Relaxed surfaces of CoGa (Pm-3m)

Miller indices refer to the conventional cell with roughly a = 2.9 Å. A slab's termination, or an adsorbate's site, needn't be the most stable one. Unless it was free, the lattice is the bulk crystal's, which may come from another functional.

A (110) slab with C added as an adsorbate (CCo20Ga20), relaxed in r2SCAN with the first 24 atoms held:
41
Lattice="4.0766 5.6035 0 -4.0766 5.6035 0 0 0 22.1732" pbc="T T F"
Ga -2.038 4.203 5.666
Ga 2.038 4.203 5.666
Ga -2.038 7.004 5.666
Ga 2.038 7.004 5.666
Co 0 0 5.779
Co 0 2.802 5.779
Co 0 5.603 5.779
Co 0 8.405 5.779
Ga 0 1.401 7.784
Co -2.038 2.802 7.839
Co 2.038 2.802 7.839
Ga 0 4.203 7.784
Co -2.038 5.603 7.839
Co 2.038 5.603 7.839
Ga 0 7.004 7.784
Ga 0 9.806 7.784
Co 0 0 9.837
Co 0 2.802 9.837
Ga -2.038 4.203 9.837
Ga 2.038 4.203 9.837
Co 0 5.603 9.837
Ga -2.038 7.004 9.837
Ga 2.038 7.004 9.837
Co 0 8.405 9.837
Ga 0.001 1.378 11.846
Ga 0.001 4.203 11.831
Ga 0.001 7.028 11.846
Co -2.019 2.807 11.895
Co 2.021 2.807 11.896
Co -2.019 5.598 11.895
Co 2.021 5.598 11.896
Ga 0.001 9.806 11.873
Co 0.003 0.05 13.914
Co 0.003 2.842 13.894
Co 0.003 5.563 13.894
Co 0.003 8.355 13.914
Ga -2.142 4.203 14.039
Ga 2.149 4.203 14.042
Ga -2.036 7.004 14.047
Ga 2.041 7.005 14.047
C 0.011 4.203 14.939

A (110) slab with O added as an adsorbate (Co20Ga20O, net moment 0.1 μB), relaxed in r2SCAN with the first 24 atoms held:
41
Lattice="4.0766 5.6035 0 -4.0766 5.6035 0 0 0 22.1732" pbc="T T F"
Ga -2.038 4.203 5.666
Ga 2.038 4.203 5.666
Ga -2.038 7.004 5.666
Ga 2.038 7.004 5.666
Co 0 0 5.779
Co 0 2.802 5.779
Co 0 5.603 5.779
Co 0 8.405 5.779
Ga 0 1.401 7.784
Co -2.038 2.802 7.839
Co 2.038 2.802 7.839
Ga 0 4.203 7.784
Co -2.038 5.603 7.839
Co 2.038 5.603 7.839
Ga 0 7.004 7.784
Ga 0 9.806 7.784
Co 0 0 9.837
Co 0 2.802 9.837
Ga -2.038 4.203 9.837
Ga 2.038 4.203 9.837
Co 0 5.603 9.837
Ga -2.038 7.004 9.837
Ga 2.038 7.004 9.837
Co 0 8.405 9.837
Co -2.052 5.616 11.84
Co 2.024 8.393 11.839
Ga -0.004 1.427 11.872
Co 2.037 2.83 11.905
Ga -0.012 4.202 11.858
Co 2.036 5.575 11.905
Ga -0.004 6.977 11.873
Ga 0.013 9.806 11.856
Co 0.055 0.1 13.891
Ga -2.166 4.203 13.906
Co 0.053 8.307 13.889
Co -0.054 2.856 13.95
Co -0.05 5.545 13.954
Ga -2.016 7.019 14.008
Ga 2.058 6.989 14.007
Ga 2.313 4.204 14.092
O 0.693 4.197 15.034
